Relaxed structures: F-43m GaN(110) on Fdd2 Au2O3(010)

4 cells of GaN(110) on 3 of Au2O3(010), with [1-1-2] along [101]; the film is strained by +4.8% and +1.5% in the plane and −1.5% along its normal. The learned potential PET-MAD placed the film on the substrate, for up to three pairs of terminations. DFT then relaxed up to 6 Å on each side of the interface, with the rest of the substrate held and the rest of the film rigid, and the same atoms of each slab alone.

The interface (42 Au, 48 Ga, 48 N and 63 O atoms), relaxed in r2SCAN+rVV10:
201
Lattice="1.9234 5.271 0 -9.617 5.271 0 0 0 53.76" pbc="T T F"
O -4.677 2.662 6.909
O -0.831 2.662 6.909
O -6.601 7.933 6.909
Au -9.054 6.662 7.423
Au -5.207 6.662 7.423
Au -1.361 6.662 7.423
O -7.698 5.267 7.69
O -3.851 5.267 7.69
O -0.004 5.267 7.69
Au -5.006 3.848 8.428
Au -1.159 3.848 8.428
Au -6.929 9.119 8.428
O -2.52 2.453 9.05
O -8.29 7.724 9.05
O -4.443 7.724 9.05
O -9.161 5.088 10.064
O -5.314 5.088 10.064
O -1.467 5.088 10.064
Au -1.972 1.235 10.548
Au -7.742 6.506 10.548
Au -3.895 6.506 10.548
O -4.562 2.629 11.136
O -0.715 2.629 11.136
O -6.486 7.9 11.136
Au -5.796 4.037 11.709
Au -1.95 4.037 11.709
Au -7.72 9.308 11.709
O -7.212 5.463 12.184
O -3.365 5.463 12.184
O 0.482 5.463 12.184
O -2.403 2.827 13.283
O -8.173 8.098 13.283
O -4.327 8.098 13.283
Au -0.983 1.401 13.754
Au -6.753 6.672 13.754
Au -2.907 6.672 13.754
O -9.357 5.271 14.341
O -5.51 5.271 14.341
O -1.663 5.271 14.341
Au -6.753 3.87 14.929
Au -2.907 3.87 14.929
Au 0.94 3.87 14.929
O -4.327 2.444 15.4
O -0.48 2.444 15.4
O -6.25 7.715 15.4
O -7.212 5.079 16.499
O -3.365 5.079 16.499
O 0.482 5.079 16.499
Au -0.021 1.234 16.969
Au -5.792 6.505 16.969
Au -1.945 6.505 16.969
O -2.625 2.635 17.557
O -8.395 7.907 17.557
O -4.548 7.907 17.557
Au -3.868 4.037 18.145
Au -0.021 4.037 18.145
Au -5.792 9.307 18.145
O -9.135 5.463 18.615
O -5.288 5.463 18.615
O -1.442 5.463 18.615
O -4.327 2.827 19.714
O -0.48 2.827 19.714
O -6.25 8.098 19.714
Au -8.677 6.672 20.185
Au -4.83 6.672 20.185
Au -0.983 6.672 20.185
O -7.433 5.271 20.772
O -3.586 5.271 20.772
O 0.26 5.271 20.772
Au -4.83 3.87 21.36
Au -0.983 3.87 21.36
Au -6.753 9.141 21.36
O -2.403 2.444 21.831
O -8.173 7.715 21.831
O -4.327 7.715 21.831
O -9.135 5.079 22.93
O -5.288 5.079 22.93
O -1.442 5.079 22.93
Au -1.942 1.204 23.379
Au -7.741 6.531 23.436
Au -3.88 6.507 23.381
O -0.685 2.597 23.934
O -4.614 2.671 23.968
O -6.501 7.917 24.038
Au -1.95 3.954 24.532
Au -5.837 4.082 24.542
Au -7.734 9.321 24.615
O -3.376 5.432 24.995
O 0.46 5.401 25.038
O -7.239 5.547 25.123
O -2.518 2.574 25.875
O -4.411 8.193 26.05
O -8.229 8.244 26.277
Au -1.171 1.304 26.628
Au -3.117 6.629 26.593
Au -6.767 6.815 26.704
O -5.448 5.46 27.226
O -2.019 5.216 27.352
Au -6.673 4.011 27.732
Au -3.318 3.776 27.79
Au 0.432 3.883 27.933
O 1.871 5.239 27.899
O -1.076 2.557 28.084
O -2.712 7.609 28.339
O -6.091 7.864 28.3
Ga -2.567 5.097 29.625
Ga -8.653 5.25 29.646
N -6.873 4.414 29.748
N -0.718 4.423 29.733
N -3.023 7.045 29.655
Ga -4.94 7.706 29.823
Ga -0.732 2.456 29.932
N -8.607 7.083 29.864
Ga -3.767 2.515 31.201
N -3.755 4.469 31.152
Ga -5.695 5.078 31.162
N -7.626 9.72 31.24
N -1.93 1.81 31.274
Ga 0.159 5.118 31.275
N -5.773 7.012 31.345
Ga -7.627 7.751 31.279
Ga -0.881 2.479 32.845
N -6.66 4.426 32.772
N -0.91 4.451 32.801
Ga -8.558 5.122 32.782
Ga -2.799 5.109 32.772
N -2.835 7.088 32.753
Ga -4.731 7.732 32.831
N -8.618 7.09 32.867
Ga -3.771 2.471 34.348
N -3.789 4.45 34.34
Ga -5.693 5.102 34.345
N -1.886 1.808 34.373
Ga 0.087 5.106 34.366
N -5.717 7.074 34.378
Ga -7.611 7.751 34.38
N -7.631 9.722 34.356
Ga -0.883 2.471 35.921
N -6.676 4.447 35.921
N -0.906 4.447 35.921
Ga -8.576 5.106 35.921
Ga -2.806 5.106 35.921
N -8.6 7.083 35.921
N -2.829 7.083 35.921
Ga -4.729 7.742 35.921
N -1.867 1.812 37.488
Ga -3.768 2.471 37.488
N -3.791 4.447 37.488
Ga -5.691 5.106 37.488
Ga 0.079 5.107 37.488
N -5.714 7.083 37.488
Ga -7.615 7.742 37.488
N -7.638 9.718 37.488
Ga -0.883 2.471 39.055
N -6.676 4.447 39.055
N -0.906 4.447 39.055
Ga -8.576 5.106 39.055
Ga -2.806 5.106 39.055
N -8.6 7.083 39.055
N -2.829 7.083 39.055
Ga -4.729 7.742 39.055
N -1.867 1.812 40.622
Ga -3.768 2.471 40.621
N -3.791 4.447 40.622
Ga -5.691 5.106 40.621
Ga 0.079 5.107 40.621
N -5.714 7.083 40.622
Ga -7.615 7.742 40.621
N -7.638 9.718 40.622
Ga -0.883 2.471 42.188
N -6.676 4.447 42.188
N -0.906 4.447 42.188
Ga -8.576 5.106 42.188
Ga -2.806 5.106 42.188
N -8.6 7.083 42.188
N -2.829 7.083 42.188
Ga -4.729 7.742 42.188
Ga -3.758 2.475 43.725
Ga -5.682 5.111 43.725
Ga 0.088 5.111 43.725
Ga -7.605 7.746 43.725
N -1.859 1.816 43.753
N -3.782 4.452 43.753
N -5.705 7.087 43.753
N -7.629 9.723 43.753
N -6.685 4.437 45.33
N -0.915 4.437 45.33
N -8.608 7.072 45.33
N -2.838 7.072 45.33
Ga -0.864 2.48 45.366
Ga -8.557 5.115 45.366
Ga -2.787 5.115 45.366
Ga -4.71 7.751 45.366
Ga -3.568 2.591 46.634
Ga -5.491 5.226 46.634
Ga 0.279 5.226 46.634
Ga -7.415 7.862 46.634
N -1.906 1.781 46.845
N -3.829 4.417 46.845
N -5.753 7.052 46.845
N -7.676 9.688 46.845

The strained slab of F-43m GaN(110) alone (48 Ga and 48 N atoms), relaxed in r2SCAN+rVV10:
96
Lattice="1.9234 5.271 0 -9.617 5.271 0 0 0 30.24" pbc="T T F"
N -6.716 4.423 6.548
N -0.946 4.423 6.548
N -8.639 7.059 6.548
N -2.869 7.059 6.548
Ga -0.686 2.596 6.756
Ga -8.38 5.232 6.756
Ga -2.61 5.232 6.756
Ga -4.533 7.867 6.756
Ga -3.753 2.482 8.03
Ga -5.676 5.117 8.03
Ga 0.094 5.117 8.03
Ga -7.6 7.753 8.03
N -1.883 1.803 8.064
N -3.806 4.438 8.064
N -5.73 7.074 8.064
N -7.653 9.709 8.064
N -6.672 4.451 9.645
N -0.902 4.451 9.645
N -8.595 7.087 9.645
N -2.825 7.087 9.645
Ga -0.877 2.476 9.664
Ga -8.57 5.112 9.664
Ga -2.8 5.112 9.664
Ga -4.723 7.747 9.664
N -1.872 1.812 11.207
Ga -3.769 2.472 11.202
N -3.795 4.447 11.207
Ga -5.693 5.107 11.202
Ga 0.078 5.107 11.202
N -5.718 7.083 11.207
Ga -7.616 7.743 11.202
N -7.642 9.718 11.207
Ga -0.883 2.475 12.768
N -6.677 4.451 12.768
N -0.907 4.451 12.768
Ga -8.577 5.11 12.768
Ga -2.807 5.11 12.768
N -8.6 7.087 12.768
N -2.83 7.087 12.768
Ga -4.73 7.746 12.768
N -1.868 1.816 14.335
Ga -3.768 2.475 14.335
N -3.792 4.451 14.335
Ga -5.692 5.11 14.335
Ga 0.078 5.11 14.335
N -5.715 7.087 14.335
Ga -7.615 7.746 14.335
N -7.639 9.722 14.335
Ga -0.883 2.475 15.901
N -6.677 4.451 15.901
N -0.907 4.451 15.901
Ga -8.577 5.11 15.901
Ga -2.807 5.11 15.901
N -8.6 7.087 15.901
N -2.83 7.087 15.901
Ga -4.73 7.746 15.901
N -1.868 1.816 17.468
Ga -3.768 2.475 17.468
N -3.792 4.451 17.468
Ga -5.692 5.11 17.468
Ga 0.078 5.11 17.468
N -5.715 7.087 17.468
Ga -7.615 7.746 17.468
N -7.639 9.722 17.468
Ga -0.883 2.475 19.035
N -6.677 4.451 19.035
N -0.907 4.451 19.035
Ga -8.577 5.11 19.035
Ga -2.807 5.11 19.035
N -8.6 7.087 19.035
N -2.83 7.087 19.035
Ga -4.73 7.746 19.035
N -1.859 1.82 20.599
Ga -3.759 2.479 20.572
N -3.783 4.455 20.599
Ga -5.682 5.114 20.572
Ga 0.088 5.115 20.572
N -5.706 7.091 20.599
Ga -7.606 7.75 20.572
N -7.63 9.726 20.599
Ga -0.864 2.484 22.212
N -6.686 4.441 22.176
N -0.915 4.441 22.176
Ga -8.558 5.119 22.212
Ga -2.788 5.119 22.212
N -8.609 7.076 22.176
N -2.839 7.076 22.176
Ga -4.711 7.755 22.212
Ga -3.568 2.595 23.48
Ga -5.492 5.23 23.48
Ga 0.278 5.23 23.48
Ga -7.415 7.866 23.48
N -1.906 1.785 23.691
N -3.83 4.421 23.691
N -5.753 7.056 23.691
N -7.677 9.692 23.691
